Relaxed structures from a DFT study of S on Sb's site at the intrinsic stacking fault on (111) in AlSb (F-43m)

They can include metastable forms, forms that only their symmetry keeps from distorting, and reference structures, such as a clean host or a free molecule. Many lattices were held, and may come from another functional. Learned potentials proposed many of the starting structures, and made any amorphous part.

A periodic cell with the fault and a point defect at one site (96 Al, 1 S and 95 Sb atoms, charge +1), relaxed in r2SCAN:
192
Lattice="13.1117 -7.5701 0 0 15.1401 0 0 0 28.5801" pbc="T T T"
Sb 0.046 0.026 2.614
Sb 4.328 0.026 2.614
Sb 2.187 3.735 2.614
Sb 10.924 -3.782 2.661
Sb 8.737 0.009 2.656
Sb 13.109 -0.008 2.656
Sb 6.561 3.788 2.661
Sb 10.937 3.787 2.656
Sb 4.376 7.562 2.656
Sb 8.748 7.579 2.656
Sb 2.187 11.351 2.661
Sb 6.548 11.357 2.656
Al 6.538 -1.25 3.512
Al 2.187 6.288 3.512
Al 10.947 6.32 3.512
Al 8.738 -5.04 3.555
Al 13.106 -5.042 3.559
Al 10.92 -1.26 3.555
Al 4.379 2.528 3.559
Al 8.747 2.53 3.555
Al 6.565 6.31 3.555
Al 0.004 10.088 3.555
Al 4.369 10.087 3.555
Al 2.187 13.871 3.559
Sb 8.738 -5.043 6.226
Sb 2.186 -1.26 6.228
Sb 6.54 -1.251 6.195
Sb 10.923 -1.259 6.226
Sb 0.002 2.523 6.228
Sb 4.371 2.523 6.228
Sb 8.746 2.527 6.226
Sb 2.186 6.289 6.195
Sb 6.561 6.311 6.226
Sb 10.945 6.319 6.195
Sb 0.001 10.089 6.226
Sb 4.371 10.089 6.226
Al 10.925 -6.307 7.115
Al 4.372 -2.525 7.115
Al 8.728 -2.515 7.104
Al 2.186 1.262 7.122
Al 6.559 1.263 7.115
Al 10.927 1.262 7.124
Al -0.001 5.049 7.115
Al 4.373 5.049 7.115
Al 8.756 5.055 7.104
Al 2.186 8.816 7.104
Al 6.557 8.832 7.124
Al 0.001 12.615 7.115
Sb 10.926 -6.309 9.789
Sb 4.372 -2.523 9.789
Sb 8.735 -2.52 9.782
Sb 2.185 1.262 9.795
Sb 6.556 1.261 9.789
Sb 10.926 1.262 9.797
Sb 0 5.048 9.789
Sb 4.37 5.048 9.789
Sb 8.747 5.05 9.782
Sb 2.185 8.824 9.782
Sb 6.556 8.832 9.797
Sb -0.001 12.617 9.789
Al 6.556 -3.784 10.693
Al 10.923 -3.783 10.681
Al -0.001 0 10.691
Al 4.371 0 10.69
Al 8.74 -0.001 10.692
Al 2.185 3.786 10.69
Al 6.56 3.787 10.681
Al 10.926 3.786 10.692
Al 0.001 7.57 10.693
Al 4.369 7.57 10.692
Al 8.742 7.569 10.692
Al 2.185 11.351 10.681
Sb 6.556 -3.783 13.381
Sb 10.925 -3.785 13.372
Sb 4.37 -0.001 13.378
Sb 8.739 -0.003 13.381
Sb 2.184 3.786 13.378
Sb 6.555 3.785 13.372
Sb 10.924 3.787 13.381
Sb 0.001 7.57 13.381
Sb 4.367 7.57 13.381
Sb 8.741 7.567 13.381
Sb 13.11 7.569 13.378
Sb 2.184 11.355 13.372
Al 10.926 -6.307 14.278
Al 8.744 -2.526 14.284
Al 13.109 -2.525 14.278
Al 2.184 1.261 14.275
Al 6.554 1.263 14.278
Al 10.925 1.261 14.276
Al 4.37 5.045 14.278
Al 8.736 5.044 14.284
Al 2.184 8.836 14.284
Al 6.555 8.831 14.276
Al 0 12.616 14.278
Al 4.368 12.616 14.278
Sb 10.926 -6.309 16.97
Sb 4.37 -2.522 16.97
Sb 8.75 -2.529 16.976
Sb 2.184 1.262 16.966
Sb 6.554 1.261 16.97
Sb 10.926 1.262 16.965
Sb 0 5.047 16.97
Sb 4.369 5.047 16.97
Sb 8.731 5.041 16.976
Sb 13.11 5.048 16.97
Sb 2.184 8.843 16.976
Sb 6.555 8.832 16.965
Al 6.558 -3.786 17.857
Al 10.937 -3.791 17.877
Al 0.001 0.001 17.859
Al 4.368 0.001 17.86
Al 8.742 -0.002 17.857
Al 2.185 3.783 17.86
Al 6.545 3.779 17.876
Al 10.923 3.785 17.857
Al 0 7.573 17.857
Al 4.369 7.573 17.857
Al 8.739 7.568 17.857
Al 2.185 11.368 17.877
Sb 6.559 -3.787 20.536
Sb 4.371 -0.001 20.543
Sb 8.744 -0.003 20.536
Sb 2.185 3.787 20.543
Sb 10.922 3.784 20.536
Sb 0 7.575 20.536
Sb 4.369 7.574 20.536
Sb 8.737 7.567 20.536
Sb 13.11 7.569 20.543
Sb 10.945 -3.796 20.565
Sb 6.536 3.774 20.565
Sb 2.185 11.377 20.565
Al 6.56 -1.264 21.422
Al 10.931 -1.262 21.426
Al 8.738 2.52 21.426
Al 13.109 2.528 21.426
Al 2.185 6.314 21.422
Al 6.551 6.308 21.426
Al 10.922 6.306 21.422
Al 4.372 10.098 21.426
Al 8.744 10.09 21.426
Al 2.185 -1.231 21.456
Al 0.026 2.508 21.456
Al 4.344 2.508 21.456
Sb 8.74 -5.047 24.105
Sb 6.558 -1.262 24.101
Sb 10.926 -1.259 24.105
Sb 8.743 2.523 24.105
Sb 2.185 6.311 24.101
Sb 6.557 6.311 24.105
Sb 10.925 6.308 24.101
Sb -0.001 10.093 24.105
Sb 4.372 10.093 24.105
Sb 2.186 -1.235 24.165
Sb 0.023 2.511 24.165
Sb 4.348 2.511 24.165
Al 4.377 -2.526 24.989
Al 8.743 -2.523 24.992
Al 6.562 1.258 24.989
Al 10.927 1.262 25
Al 8.74 5.047 24.992
Al 13.106 5.044 24.989
Al 0.001 5.054 24.989
Al 4.371 5.055 24.989
Al 2.186 8.834 24.992
Al 6.556 8.832 25
Al 10.921 8.829 24.989
Al 2.186 1.262 25.139
Sb 10.987 -6.294 27.662
Sb 4.331 -2.479 27.662
Sb 8.733 -2.517 27.668
S 2.187 1.263 27.672
Sb 6.498 1.276 27.662
Sb 10.928 1.263 27.675
Sb 0.018 4.99 27.662
Sb 4.354 4.99 27.662
Sb 8.751 5.053 27.668
Sb 2.186 8.822 27.668
Sb 6.557 8.832 27.675
Sb 0.043 12.662 27.662
Al 0.115 0.067 28.517
Al 4.259 0.066 28.518
Al 2.186 3.656 28.518
Al 6.537 -3.761 28.568
Al 10.917 -3.778 28.571
Al 8.712 0.007 28.568
Al 6.568 3.792 28.571
Al 10.948 3.81 28.568
Al 0.012 7.542 28.568
Al 4.362 7.542 28.568
Al 8.774 7.576 28.568
Al 2.187 11.344 28.571
